Relaxed structures: amorphous SiO2/HfO2 with an oxide layer of 50% Sr and 50% U

Each slab has the added oxide between SiO2 below and HfO2 above. Learned potentials melted, quenched and relaxed it. DFT then relaxed only its middle, for up to 12 steps.

A slab (Hf24O112Si24Sr4U4), relaxed in r2SCAN:
168
Lattice="10.5 0 0 0 10.5 0 0 0 30" pbc="T T F"
O 3.696 0.195 5.312
O 1.957 2.213 5.35
O 0.95 10.071 5.399
O 6.264 9.827 5.513
O 7.103 7.134 5.686
O 8.821 9.131 5.696
Si 2.177 0.62 5.773
O 6.562 4.452 5.78
O 9.173 5.46 5.776
O 1.336 4.87 5.867
O 0.394 7.495 6.027
O 3.919 3.954 6.125
Si 7.304 8.705 6.141
Si 5.102 0.3 6.169
Si 2.313 3.588 6.216
Si 7.601 5.665 6.223
Si 10.387 9.056 6.183
O 5.554 1.892 6.289
Si 0.138 5.901 6.377
Si 5.445 3.518 6.583
O 2.238 0.575 7.381
O 10.259 9.547 7.726
O 4.855 10.169 7.653
O 2.057 3.175 7.764
O 7.612 5.646 7.845
O 6.982 8.707 7.754
O 0.058 5.784 7.992
O 5.776 3.847 8.173
Si 1.889 1.726 8.449
Si 5.565 8.991 8.519
O 4.657 7.613 8.558
O 0.335 1.472 8.845
Si 6.919 4.729 8.977
Si 10.296 10.442 9.055
O 8.734 0.06 9.533
Si 0.428 5.54 9.564
O 7.667 3.454 9.669
O 2.679 1.916 9.85
O 6.14 9.716 9.86
O 1.51 4.384 10.026
O 2.759 8.415 10.03
Si 4.022 7.422 10.082
O 6.183 5.532 10.157
O 0.703 6.971 10.245
O 0.601 9.709 10.215
O 9.547 5.077 10.272
O 3.786 5.898 10.444
Si 7.487 10.339 10.528
Si 2.428 3.25 10.778
Si 1.319 8.372 10.77
O 7.053 1.278 11.16
Si 7.354 2.861 11.152
Si 5.013 4.931 11.213
O 3.875 3.703 11.305
O 4.899 8.029 11.331
O 7.956 9.354 11.742
Si 9.384 4.626 11.8
O 8.777 3.133 11.948
O 6.159 3.693 11.87
O 1.707 2.662 12.15
O 1.384 8.508 12.352
O 8.297 5.634 12.48
O 0.286 4.792 12.603
O 5.064 5.801 12.673
Si 4.947 7.453 12.848
Si 7.762 8.952 13.283
Si 1.211 3.64 13.383
O 6.441 7.938 13.411
Sr 2.657 10.27 13.487
O 3.775 7.998 13.77
O 8.842 7.901 13.943
Sr 1.529 6.785 14.003
O 2.403 4.445 14.066
Sr 4.723 3.835 14.312
O 7.754 10.182 14.285
O 0.253 2.823 14.384
U 7.799 6.011 14.411
O 7.544 3.911 14.742
O 9.703 5.393 15.017
O 0.695 10.42 15.01
O 3.89 1.303 15.162
O 5.895 5.995 15.192
Hf 9.214 3.169 15.562
O 0.225 7.835 16.015
U 9.738 9.843 15.986
Sr 6.37 0.335 16.117
O 8.776 1.351 16.12
O 7.961 6.534 16.474
Si 3.567 1.593 16.711
O 5.373 8.529 16.81
O 8.148 9.109 16.821
Hf 10.038 6.256 16.939
O 2.116 2.357 16.962
O 4.823 2.617 17.089
O 1.219 5.126 17.129
Hf 6.012 6.696 17.111
O 9.23 4.168 17.338
O 4.615 5.241 17.516
O 3.812 0.273 17.652
O 10.032 10.079 18.105
U 1.396 3.667 18.515
O 9.601 7.296 18.634
Hf 4.833 9.274 18.632
O 6.843 5.141 18.702
O 6.733 10.356 18.698
O 3.523 7.841 18.822
O 10.218 2.344 18.855
O 6.863 2.602 18.927
U 5 3.846 18.918
O 6.662 7.76 18.859
Hf 8.405 9.104 18.957
O 3.277 2.565 19.084
Hf 8.536 3.817 19.281
O 2.747 4.977 19.382
O 0.04 4.826 19.573
O 1.556 0.032 20.27
O 4.839 0.062 20.347
Hf 6.731 1.137 20.345
Hf 10.363 1.053 20.421
Hf 6.707 6.483 20.442
Hf 3.307 6.698 20.362
O 8.572 0.018 20.454
Hf 3.144 1.152 20.497
O 5.013 5.286 20.471
Hf 10.09 6.579 20.462
O 8.396 5.301 20.68
O 5.112 2.589 20.817
O 1.435 7.388 20.85
O 1.423 2.543 20.872
O 8.511 2.519 20.89
O 5.036 7.781 20.938
O 8.46 7.873 20.851
O 3.227 1.375 22.538
O 6.732 1.375 22.538
O 10.231 1.374 22.539
O 3.235 6.625 22.538
O 6.737 6.625 22.535
O 10.232 6.624 22.537
O 3.236 3.902 22.738
O 6.738 3.903 22.735
O 10.235 3.902 22.736
O 3.235 9.154 22.732
O 6.733 9.152 22.73
O 10.235 9.152 22.732
Hf 1.484 2.79 23.024
Hf 4.987 2.792 23.023
Hf 8.485 2.79 23.024
Hf 1.485 8.041 23.02
Hf 4.984 8.041 23.018
Hf 8.484 8.04 23.017
Hf 3.233 0.128 24.123
Hf 6.733 0.125 24.122
Hf 10.233 0.127 24.122
Hf 3.236 5.376 24.125
Hf 6.738 5.38 24.122
Hf 10.235 5.376 24.124
O 1.482 1.422 24.497
O 4.981 1.423 24.494
O 8.483 1.423 24.499
O 4.988 4.233 24.549
O 8.486 4.233 24.549
O 1.486 6.672 24.493
O 4.987 6.673 24.492
O 8.485 6.676 24.495
O 1.484 9.481 24.545
O 4.984 9.481 24.546
O 8.482 9.482 24.542
O 1.484 4.23 24.552

A slab (Hf24O112Si24Sr4U4), relaxed in r2SCAN:
168
Lattice="10.5 0 0 0 10.5 0 0 0 30" pbc="T T F"
O 8.274 3.358 5.246
O 6.327 1.685 5.327
O 5.627 4.313 5.561
O 10.084 5.055 5.655
O 4.597 10.316 5.687
O 1.891 0.118 5.786
Si 6.782 3.162 5.817
O 0.167 2.249 5.96
Si 9.652 3.538 6.102
O 1.067 7.062 6.108
O 9.02 7.674 6.127
O 9.786 10.264 6.087
O 7.184 9.766 6.189
Si 5.993 0.391 6.255
O 3.271 8.268 6.327
O 3.303 5.57 6.402
Si 3.222 9.884 6.407
Si 0.534 0.724 6.489
Si 10.114 6.482 6.465
Si 8.67 9.215 6.618
Si 4.653 4.762 6.827
Si 2.508 6.942 6.819
O 6.888 3.154 7.446
O 4.352 3.371 7.663
O 9.363 3.619 7.685
O 5.704 0.952 7.779
O 5.41 5.811 7.793
O 3.261 10.345 7.959
O 0.81 0.624 8.119
O 9.987 6.098 8.057
O 8.748 9.251 8.239
Si 5.638 2.513 8.252
O 2.224 7.022 8.412
Si 9.175 4.836 8.724
O 6.569 7.898 8.737
Si 2.168 0.381 9.009
O 7.698 5.417 8.988
Si 6.348 6.304 8.993
Si 7.621 9.01 9.394
Si 2.265 7.864 9.818
O 1.876 9.447 9.816
O 5.699 2.273 9.853
O 6.791 10.305 9.872
O 2.473 1.606 9.978
O 9.965 4.375 10
O 3.758 7.632 10.381
O 5.804 6.103 10.498
O 8.483 8.563 10.712
Si 5.953 0.897 10.758
O 1.317 7.086 10.882
O 4.627 0.158 11.383
Si 4.62 6.74 11.39
Si 2.324 2.193 11.493
Si 10.126 4.024 11.531
O 0.827 2.904 11.579
O 3.63 3.075 11.792
O 6.803 1.327 12.044
O 8.709 3.461 12.067
O 3.945 5.525 12.18
O 0.013 5.37 12.299
Si 0.737 6.796 12.339
Si 8.67 8.609 12.32
O 2.197 1.044 12.616
O 5.076 7.772 12.561
O 10.166 8.015 12.691
O 2.671 8.893 12.742
Si 4.34 4.093 12.865
O 7.586 7.578 12.911
O 5.98 3.891 12.958
O 8.568 10.049 13.079
Si 7.607 3.731 13.287
U 3.791 10.132 13.318
Sr 10.408 1.197 13.466
Si 6.209 7.794 13.73
O 1.56 6.757 13.751
Hf 7.005 0.689 13.931
O 4.837 1.05 14.007
O 8.117 5.088 13.988
O 0.653 3.441 14.148
O 7.934 2.447 14.239
O 6.055 9.352 14.178
O 3.527 4.021 14.262
O 0.924 9.948 14.75
O 6.057 6.779 14.949
Hf 0.481 8.069 14.992
O 8.963 7.944 15.15
U 1.597 4.543 15.241
O 10.37 5.809 15.605
U 8.244 6.233 15.758
O 3.895 9.423 15.785
O 6.943 0.76 16.025
O 2.553 5.637 16.37
O 7.446 4.802 16.582
O 1.081 2.858 16.717
Hf 5.459 10.212 16.737
Sr 1.987 0.201 16.807
O 0.881 8.216 16.889
O 6.775 8.322 16.928
Sr 4.437 6.977 17.113
O 4.375 1.271 17.504
O 9.047 7 17.792
Sr 7.57 2.651 17.852
Hf 0.576 3.014 18.633
O 9.459 4.221 18.563
O 5.489 3.716 18.746
O 9.175 9.431 18.737
O 5.646 9.54 18.66
O 2.374 4.092 18.777
O 6.258 6.407 18.784
U 7.515 7.997 18.764
Hf 0.379 8.217 18.797
O 2.149 9.178 18.809
Hf 3.824 2.603 18.948
O 1.974 1.485 19.108
O 9.801 1.545 19.089
O 3.918 6.321 19.774
O 0.677 6.508 19.811
O 7.268 1.233 19.92
Hf 5.597 5.072 20.191
Hf 9.014 0.239 20.298
Hf 9.312 5.202 20.264
Hf 2.33 5.368 20.323
O 8.429 7.034 20.255
Hf 2.407 10.396 20.333
Hf 5.713 0.045 20.387
O 4.147 1.298 20.392
O 7.506 4.344 20.744
O 0.442 9.568 20.717
O 0.493 4.021 20.762
O 3.934 3.967 20.843
O 7.421 9.331 20.797
O 4.016 9.304 20.881
O 2.234 0.016 22.446
O 5.735 0.019 22.447
O 9.226 0.02 22.447
O 2.234 5.267 22.451
O 5.736 5.271 22.452
O 9.227 5.271 22.453
O 2.237 2.741 22.641
O 5.739 2.743 22.647
O 9.237 2.744 22.645
O 2.237 7.99 22.643
O 5.737 7.992 22.647
O 9.236 7.993 22.645
Hf 0.487 3.856 22.933
Hf 3.987 3.856 22.933
Hf 7.487 3.861 22.936
Hf 0.487 9.104 22.929
Hf 3.989 9.105 22.93
Hf 7.486 9.11 22.933
Hf 2.237 1.268 24.029
Hf 5.738 1.27 24.032
Hf 9.236 1.271 24.031
Hf 2.237 6.519 24.033
Hf 5.738 6.52 24.037
Hf 9.235 6.521 24.036
O 0.486 5.225 24.404
O 3.987 5.225 24.406
O 7.485 5.227 24.414
O 0.484 10.475 24.398
O 3.986 10.474 24.401
O 7.485 10.476 24.409
O 0.488 2.416 24.458
O 3.986 2.415 24.459
O 7.488 2.418 24.459
O 0.488 7.667 24.459
O 3.986 7.667 24.46
O 7.488 7.669 24.461

A slab (Hf24O112Si24Sr4U4), relaxed in r2SCAN:
168
Lattice="10.5 0 0 0 10.5 0 0 0 30" pbc="T T F"
O 10.432 10.447 5.123
O 2.629 0.649 5.224
O 0.204 5.222 5.221
O 7.85 9.579 5.247
O 2.8 4.302 5.341
O 0.784 2.546 5.402
O 8.093 5.905 5.412
O 5.471 4.987 5.453
O 6.049 7.687 5.606
O 9.876 7.841 5.575
O 5.212 10.276 5.62
Si 1.084 0.961 5.705
Si 1.238 4.073 5.802
Si 9.383 9.387 5.816
O 4.524 2.376 5.937
Si 6.55 6.152 5.919
Si 9.622 6.257 5.922
Si 4.257 4.004 6.036
Si 6.425 9.243 6.004
Si 4.026 0.804 6.093
O 1.032 0.646 7.293
O 1.184 4.244 7.414
O 9.28 9.691 7.422
O 6.723 6.075 7.514
O 9.85 6.064 7.54
O 3.598 0.367 7.626
O 4.113 4.438 7.594
O 6.734 9.429 7.606
Si 2.177 0.593 8.415
Si 0.467 5.274 8.434
Sr 3.169 7.747 8.402
Si 8.024 10.09 8.37
O 7.815 1.216 8.46
O 5.628 2.714 8.74
Si 6.342 6.559 9.042
Si 4.759 3.991 9.058
O 5.258 7.719 9.075
O 1.779 9.687 9.146
O 1.714 6.001 9.258
O 2.167 1.79 9.468
Si 6.642 1.683 9.555
O 5.577 5.227 9.69
O 10.173 5.005 9.828
O 7.732 6.882 9.821
O 8.554 9.647 9.802
O 5.868 0.43 10.093
O 0.194 7.699 10.24
O 3.743 3.63 10.29
Si 0.572 6.163 10.594
Si 1.281 8.908 10.556
O 7.377 2.552 10.739
Si 2.67 2.505 10.857
O 2.66 8.253 10.969
Sr 4.918 9.205 11.34
Si 9.146 9.785 11.288
Si 7.664 7.165 11.449
O 0.294 9.901 11.364
O 1.64 3.348 11.711
O 6.125 7.205 11.796
O 3.213 1.33 11.851
O 8.492 8.49 11.983
O 8.728 0.63 12.053
Si 8.213 2.203 12.089
O 0.794 5.896 12.134
O 9.496 3.184 12.221
O 8.399 5.939 12.216
Sr 4.574 5.349 12.377
Si 3.835 1.343 13.387
U 0.507 4.166 13.387
O 7.403 2.16 13.468
O 4.731 2.666 13.482
O 4.433 10.335 13.514
O 4.37 7.586 13.59
O 6.549 4.848 13.771
Si 7.97 5.64 13.764
O 2.683 5.033 13.949
O 0.487 2.627 14.41
O 9.187 4.807 14.403
O 7.733 7.023 14.571
O 2.87 1.388 14.743
Hf 6.223 3.167 14.835
Sr 9.198 0.953 14.992
U 4.312 8.691 15.056
O 6.365 9.259 15.194
Si 2.438 5.726 15.412
O 2.389 7.402 15.404
O 0.899 5.166 15.594
O 0.839 9.773 15.817
O 7.772 2.649 15.953
Si 3.542 1.284 16.209
O 5.045 1.94 16.275
O 5.189 7.357 16.32
U 7.503 7.976 16.408
O 4.146 10.224 16.52
O 5.979 4.433 16.557
O 3.442 5.292 16.575
O 8.85 9.593 16.609
O 9.414 6.929 16.715
U 0.705 8.31 16.996
Hf 10.339 5.07 17.373
O 2.691 1.539 17.528
Hf 7.044 3.201 17.755
Hf 4.931 5.775 17.849
O 1.265 6.489 17.887
O 2.406 8.944 17.949
O 7.417 1.203 17.99
O 7.022 6.904 18.025
O 6.763 9.338 18.018
Hf 5.52 0.529 18.102
O 8.662 4.228 18.112
O 1.117 3.756 18.171
O 10.205 8.895 18.695
Hf 8.827 10.367 18.695
O 10.178 1.275 18.829
O 5.385 2.323 19.009
Hf 1.518 1.824 19.134
O 6.38 4.822 19.118
O 4.671 7.455 19.171
O 3.879 4.829 19.328
O 10.202 5.474 19.541
O 4.836 9.971 19.614
Hf 1.784 5.196 19.678
Hf 6.363 8.333 19.764
Hf 3.096 8.839 19.756
Hf 8.336 5.051 20.054
O 2.148 0.115 20.265
O 2.211 7.088 20.333
O 7.66 10.058 20.336
O 2.096 3.282 20.412
Hf 5.494 3.675 20.509
O 7.676 6.921 20.565
O 7.495 3.339 20.665
O 5.91 8.634 21.803
O 5.879 5.209 21.95
O 0.813 5.25 21.957
O 0.722 1.66 22.107
O 0.759 8.712 22.137
O 3.191 8.772 22.1
O 3.208 1.654 22.245
O 6.003 1.807 22.157
O 3.268 5.31 22.159
Hf 2.368 3.518 22.387
O 8.463 5.011 22.449
Hf 2.161 6.973 22.405
Hf 7.194 10.467 22.393
Hf 2.079 10.469 22.47
Hf 7.404 6.837 22.576
O 8.439 8.863 22.62
O 8.514 1.379 23.045
Hf 7.315 3.316 23.535
Hf 4.678 8.745 23.514
Hf 10.042 5.197 23.633
Hf 4.797 5.446 23.668
Hf 10.1 8.538 23.671
Hf 4.73 1.559 23.767
Hf 10.275 1.859 23.766
O 3.954 3.523 23.837
O 1.038 3.522 23.912
O 0.848 6.949 23.975
O 3.534 7.063 24.003
O 6.026 7.275 23.95
O 5.973 10.282 23.963
O 8.908 6.889 24.094
O 0.446 10.433 24.119
O 3.423 10.406 24.076
O 9.125 3.469 24.475
O 6.486 4.802 24.454
O 6.255 2.249 24.774

A slab (Hf24O112Si24Sr4U4), relaxed in r2SCAN:
168
Lattice="10.5 0 0 0 10.5 0 0 0 30" pbc="T T F"
O 8.019 7.15 5.343
O 6.321 9.27 5.448
O 5.318 6.712 5.595
O 4.869 4.063 5.736
O 8.17 0.663 5.798
Si 6.573 7.713 5.921
O 5.598 1.404 5.97
O 0.346 6.641 5.99
O 3.066 2.214 6.148
Si 6.651 0.181 6.235
O 2.818 5.676 6.241
Si 4.449 5.534 6.335
O 0.367 1.914 6.386
Si 9.285 6.987 6.381
Si 4.62 2.615 6.468
O 8.524 3.012 6.567
Si 9.27 1.555 6.663
O 1.88 10.378 6.713
Si 1.857 1.486 6.945
Si 1.638 6.504 6.992
O 9.398 8.479 7.034
O 8.886 5.684 7.264
O 2.342 7.92 7.312
O 6.735 7.722 7.541
Si 8.494 4.187 7.68
O 6.513 10.289 7.833
O 4.791 5.529 7.931
Si 1.972 9.331 7.947
O 9.37 0.597 7.986
O 4.869 2.918 8.069
Si 9.541 9.507 8.29
O 7.057 4.287 8.38
O 2.27 1.735 8.533
O 1.124 5.967 8.458
O 9.59 3.572 8.708
Si 5.484 4.293 8.725
Si 6.81 8.898 8.651
O 0.569 9.319 8.783
O 3.149 9.835 8.939
O 8.347 9.005 9.274
Si 2.691 0.735 9.747
O 5.887 8.491 9.885
Si 1.555 5.729 10.046
Si 10.039 3.744 10.234
O 1.065 4.205 10.322
O 5.391 4.524 10.301
O 3.122 5.691 10.472
O 4.008 1.152 10.57
O 1.365 0.692 10.681
O 0.916 6.862 10.986
O 9.094 4.853 11.082
O 9.635 2.553 11.269
Si 4.457 5.339 11.33
Sr 9.057 7.592 11.298
Si 5.67 8.348 11.522
O 4.939 6.846 11.768
O 4.529 9.433 11.927
O 9.858 9.719 12.005
Si 0.737 10.485 12.033
Si 4.38 0.567 12.056
Si 8.804 3.644 12.214
O 1.937 9.307 12.175
O 7.236 3.33 12.299
O 7.019 8.491 12.299
O 5.857 1.094 12.464
O 4.343 4.38 12.628
U 2.333 7.506 12.81
O 3.252 1.07 13.036
O 0.799 1.013 13.303
Si 6.711 2.158 13.316
O 2.202 5.775 13.308
O 8.522 6.531 13.42
O 9.46 3.848 13.671
O 8.006 1.479 13.983
Si 4.375 3.829 14.163
Si 2.101 1.524 14.271
O 1.136 8.058 14.322
O 5.747 2.951 14.379
O 3.745 8.005 14.391
Sr 8.129 9.407 14.399
O 3.235 2.797 14.675
U 9.048 5.695 15.014
Hf 9.531 2.141 15.244
O 0.98 2.434 15.222
O 2.535 0.3 15.3
O 4.252 4.996 15.268
O 5.916 0.381 15.557
O 6.9 5.587 15.667
O 6.3 8.23 15.783
Hf 2.387 8.838 15.827
O 9.09 7.504 15.907
O 9.551 0.343 16.037
U 5.086 6.862 15.997
O 0.107 5.443 16.066
O 8.542 3.553 16.269
U 4.619 1.163 16.53
O 3.28 7.065 16.732
Sr 2.101 4.193 16.834
O 0.801 8.751 16.974
O 3.783 9.635 17.16
Hf 7.064 4.414 17.449
O 3.261 1.939 17.496
O 5.806 2.807 17.54
Hf 10.148 7.188 17.713
O 5.619 5.917 17.913
Hf 10.248 10.396 17.896
O 8.584 5.852 18.134
O 0.163 1.924 18.24
O 1.208 6.096 18.354
O 5.298 0.505 18.604
O 8.492 0.609 18.68
O 9.415 8.693 18.742
O 1.729 10.392 18.952
Hf 3.744 9.857 19.17
O 2.177 3.639 19.324
O 7.6 3.761 19.312
O 4.805 8.274 19.541
Hf 1.553 1.792 19.723
Hf 5.319 2.319 19.695
Hf 8.849 2.171 19.799
O 4.9 4.191 19.769
Hf 5.032 6.166 19.936
Sr 7.403 9.371 20.047
Hf 1.424 5.272 20.14
O 10.085 3.932 20.165
Hf 8.67 5.383 20.163
O 3.566 1.31 20.377
O 6.935 1.568 20.621
O 3.152 6.318 20.605
O 6.93 6.521 20.598
O 10.264 6.513 20.6
O 10.386 1.29 20.717
O 1.585 5.205 22.282
O 5.081 5.206 22.285
O 8.59 5.209 22.284
O 1.581 10.456 22.277
O 5.091 10.457 22.278
O 8.585 10.458 22.277
O 1.589 2.484 22.465
O 5.084 2.485 22.47
O 8.587 2.484 22.471
O 1.587 7.73 22.475
O 5.086 7.732 22.472
O 8.584 7.733 22.473
Hf 3.335 1.367 22.756
Hf 6.835 1.367 22.759
Hf 10.337 1.365 22.757
Hf 3.335 6.613 22.767
Hf 6.834 6.617 22.764
Hf 10.335 6.614 22.767
Hf 1.588 3.949 23.863
Hf 5.085 3.949 23.865
Hf 8.588 3.949 23.863
Hf 1.585 9.2 23.862
Hf 5.087 9.201 23.861
Hf 8.585 9.204 23.862
O 3.331 5.24 24.241
O 6.836 5.243 24.235
O 10.34 5.242 24.241
O 3.333 10.491 24.224
O 6.838 10.496 24.233
O 10.335 10.494 24.232
O 3.335 2.797 24.29
O 6.835 2.803 24.286
O 10.339 2.8 24.284
O 3.338 8.05 24.293
O 6.834 8.053 24.29
O 10.334 8.052 24.29

A slab (Hf24O112Si24Sr4U4), relaxed in r2SCAN:
168
Lattice="10.5 0 0 0 10.5 0 0 0 30" pbc="T T F"
O 5.676 0.878 5.246
O 5.989 3.707 5.378
O 4.788 8.552 5.462
O 7.83 5.786 5.653
O 5.156 6.067 6.008
Si 5.959 2.256 6.128
O -0.001 6.681 6.101
O 2.629 6.923 6.14
Si 5.198 10.013 6.065
Si 6.423 5.077 6.154
Si 4.192 7.309 6.368
O 2.158 2.069 6.522
O 1.403 4.589 6.517
Si 8.938 6.659 6.508
O 8.448 8.192 6.501
O 8.978 0.225 6.736
O 3.774 10.405 6.734
O 7.445 2.252 6.751
Si 1.363 6.176 6.841
O 10.113 2.678 7.044
O 6.44 9.789 7.086
O 4.737 2.256 7.228
Si 1.163 3.161 7.204
Si 3.377 1.341 7.318
Si 8.837 1.728 7.348
Si 8.029 9.513 7.294
O 6.666 4.734 7.748
O 8.926 6.031 8.019
O 4.245 7.67 7.965
O 1.363 6.406 8.468
O 6.693 7.176 8.589
Si 7.486 5.762 8.702
O 2.813 1.052 8.815
O 1.645 3.34 8.759
O 8.263 9.516 8.904
O 8.643 1.626 8.956
Si 5.213 7.354 9.206
Si 7.909 0.413 9.756
Si 2.257 2.197 9.808
Si 0.961 6.069 10.02
O 6.321 0.912 10.066
O 4.982 5.978 10.068
O 5.943 3.489 10.226
O 7.537 5.384 10.269
O 5.128 8.598 10.264
O 0.278 4.609 10.389
O 3.734 2.321 10.633
Si 5.362 2.097 10.734
O 10.411 7.116 10.708
Si 6.045 4.971 10.811
O 1.206 1.879 10.921
O 2.34 6.217 10.912
O 8.693 0.238 11.136
Si 10.255 3.955 11.779
O 9.104 2.788 11.854
Si 4.882 8.698 11.861
O 3.29 8.415 12.149
Si 10.07 6.952 12.314
Si 9.021 1.216 12.373
O 5.49 2.051 12.368
O 5.834 5.009 12.406
Si 2.559 6.949 12.353
O 9.637 5.324 12.565
O 5.74 7.57 12.631
O 5.39 10.063 12.551
Sr 2.295 1.643 12.972
O 0.831 3.613 12.965
O 9.029 7.88 12.984
O 1.097 7.022 13.05
O 10.305 0.76 13.218
Si 6.067 0.865 13.3
O 7.691 0.933 13.346
O 3.607 6.141 13.342
Si 5.276 6.197 13.385
O 5.519 0.94 14.801
U 10.345 4.413 14.83
O 5.891 6.253 14.828
Sr 7.731 8.227 14.852
O 9.58 2.612 15.044
O 1.825 0.483 15.189
O 1.902 4.046 15.18
Hf 10.332 0.627 15.267
O 8.74 5.238 15.258
O 9.668 9.431 15.761
O 0.798 6.217 15.985
U 2.516 5.506 16.524
O 4.2 4.858 16.673
Sr 6.696 5.031 16.67
Hf 5.663 0.991 16.803
O 6.812 9.771 16.991
Hf 2.47 0.659 17.085
O 3.832 2.108 17.056
O 6.868 2.564 17.111
O 0.189 3.911 17.14
O 0.361 1.259 17.202
O 4.019 9.918 17.165
O 8.092 7.209 17.344
O 2.612 7.228 17.619
Sr 0.106 8.146 17.629
O 5.423 7.097 18.494
U 7.13 8.39 18.586
U 0.083 2.799 18.686
O 2.242 4.464 18.698
O 1.959 9.708 18.684
O 8.821 1.656 18.807
O 5.458 1.663 18.92
O 2.088 1.82 18.88
O 5.517 4.288 18.927
O 8.767 4.268 18.859
Hf 3.701 8.507 18.86
O 8.903 9.374 18.886
Hf 7.182 2.891 19.19
Hf 3.807 2.97 19.175
O 5.454 9.503 19.164
O 0.196 6.593 19.791
O 3.552 6.83 20.214
O 7.36 6.759 20.15
Hf 5.449 5.735 20.292
Hf 8.954 0.24 20.403
Hf 1.909 0.335 20.429
O 0.164 1.624 20.396
Hf 9.022 5.547 20.391
Hf 1.906 5.613 20.358
Hf 5.476 0.438 20.537
O 7.22 1.546 20.716
O 3.711 1.59 20.689
O 0.23 4.263 20.815
O 3.73 4.317 20.833
O 3.573 9.517 20.794
O 7.173 4.311 20.879
O 7.245 9.532 20.872
O 0.22 9.672 20.923
O 1.949 0.203 22.514
O 5.449 0.207 22.515
O 8.941 0.208 22.515
O 1.95 5.453 22.513
O 5.447 5.456 22.513
O 8.941 5.457 22.514
O 1.954 2.927 22.706
O 5.454 2.93 22.711
O 8.953 2.931 22.711
O 1.954 8.178 22.707
O 5.455 8.18 22.711
O 8.952 8.182 22.711
Hf 0.203 4.044 22.998
Hf 3.703 4.045 22.998
Hf 7.202 4.047 23
Hf 0.204 9.294 22.998
Hf 3.705 9.294 22.999
Hf 7.202 9.297 23.002
Hf 1.954 1.458 24.098
Hf 5.453 1.459 24.101
Hf 8.952 1.461 24.1
Hf 1.954 6.707 24.096
Hf 5.454 6.707 24.1
Hf 8.952 6.71 24.099
O 0.2 0.165 24.468
O 3.704 0.164 24.47
O 7.199 0.168 24.475
O 0.206 2.606 24.524
O 3.701 2.606 24.525
O 7.205 2.609 24.526
O 0.2 5.415 24.466
O 3.703 5.413 24.469
O 7.198 5.417 24.473
O 0.206 7.855 24.524
O 3.703 7.855 24.525
O 7.205 7.859 24.527
